Relaxed crystal structures

KCuRh2O4 (P-3m1), relaxed in r2SCAN+U:
{"group": "P-3m1", "cell": {"a": 3.147, "c": 11.376}, "sites": [["Cu", "1a", 0, 0, 0], ["K", "1b", 0, 0, 0.5], ["Rh", "2d", "1/3", "2/3", 0.7529], ["O", "2c", 0, 0, 0.1619], ["O", "2d", "1/3", "2/3", 0.3342]]}

Na2CuAuO4 (P2/m), relaxed in r2SCAN+U:
{"group": "P2/m", "cell": {"a": 6.496, "b": 2.874, "c": 6.422, "beta": 123.58}, "sites": [["Cu", "1a", 0, 0, 0], ["Au", "1e", 0.5, 0.5, 0], ["Na", "1f", 0, 0.5, 0.5], ["Na", "1g", 0.5, 0, 0.5], ["O", "2n", 0.855, 0.5, 0.7781], ["O", "2m", 0.3344, 0, 0.7434]]}

Na3Cu2AuO6 (C2/m), relaxed in r2SCAN+U:
{"group": "C2/m", "cell": {"a": 19.382, "b": 2.825, "c": 6.098, "beta": 119.27}, "sites": [["Au", "2a", 0, 0, 0], ["Cu", "4i", 0.3316, 0, -0.0079], ["Na", "2c", 0, 0, 0.5], ["Na", "4i", 0.3303, 0, 0.4881], ["O", "4i", 0.5317, 0, 0.2616], ["O", "4i", 0.8558, 0, 0.2152], ["O", "4i", 0.8077, 0, 0.7688]]}

Na2AgCu3O6 (C2/m), relaxed in r2SCAN+U:
{"group": "C2/m", "cell": {"a": 19.042, "b": 2.754, "c": 6.217, "beta": 121.42}, "sites": [["Cu", "2a", 0, 0, 0], ["Cu", "4i", 0.3333, 0, -0.0036], ["Ag", "2c", 0, 0, 0.5], ["Na", "4i", 0.3342, 0, 0.5007], ["O", "4i", 0.5241, 0, 0.2263], ["O", "4i", 0.8566, 0, 0.2216], ["O", "4i", 0.8099, 0, 0.7726]]}

Na3AgCu4O8 (C2/m), relaxed in r2SCAN+U:
{"group": "C2/m", "cell": {"a": 6.329, "b": 2.749, "c": 21.821, "beta": 104.22}, "sites": [["Na", "2a", 0, 0, 0], ["Na", "4i", 0.7045, 0, 0.2463], ["Ag", "2d", 0, 0.5, 0.5], ["Cu", "4i", 0.3522, 0, 0.1232], ["Cu", "4i", 0.0612, 0, 0.3692], ["O", "4i", 0.7566, 0, 0.0675], ["O", "4i", 0.9478, 0, 0.1789], ["O", "4i", 0.4606, 0, 0.3139], ["O", "4i", 0.6684, 0, 0.425]]}

Na2AgCu3O6 (C2/m), relaxed in r2SCAN+U:
{"group": "C2/m", "cell": {"a": 6.156, "b": 8.384, "c": 5.951, "beta": 118.63}, "sites": [["Ag", "2d", 0, 0.5, 0.5], ["Na", "4h", 0, 0.1646, 0.5], ["Cu", "2a", 0, 0, 0], ["Cu", "4g", 0, 0.3328, 0], ["O", "4i", 0.3442, 0, 0.7597], ["O", "8j", 0.3308, 0.3384, 0.7778]]}

Na2AgCu3O6 (P-1), relaxed in r2SCAN+U:
{"group": "P-1", "cell": {"a": 3.137, "b": 2.855, "c": 15.956, "alpha": 86.24, "beta": 87.35, "gamma": 70.99}, "sites": [["Cu", "1a", 0, 0, 0], ["Cu", "2i", 0.5627, 0.5005, 0.1576], ["Ag", "1f", 0.5, 0, 0.5], ["Na", "2i", 0.0654, 0.2352, 0.3224], ["O", "2i", 0.472, 1.0605, 0.0777], ["O", "2i", 0.6894, 0.9276, 0.2289], ["O", "2i", 0.4498, 0.5505, 0.4133]]}
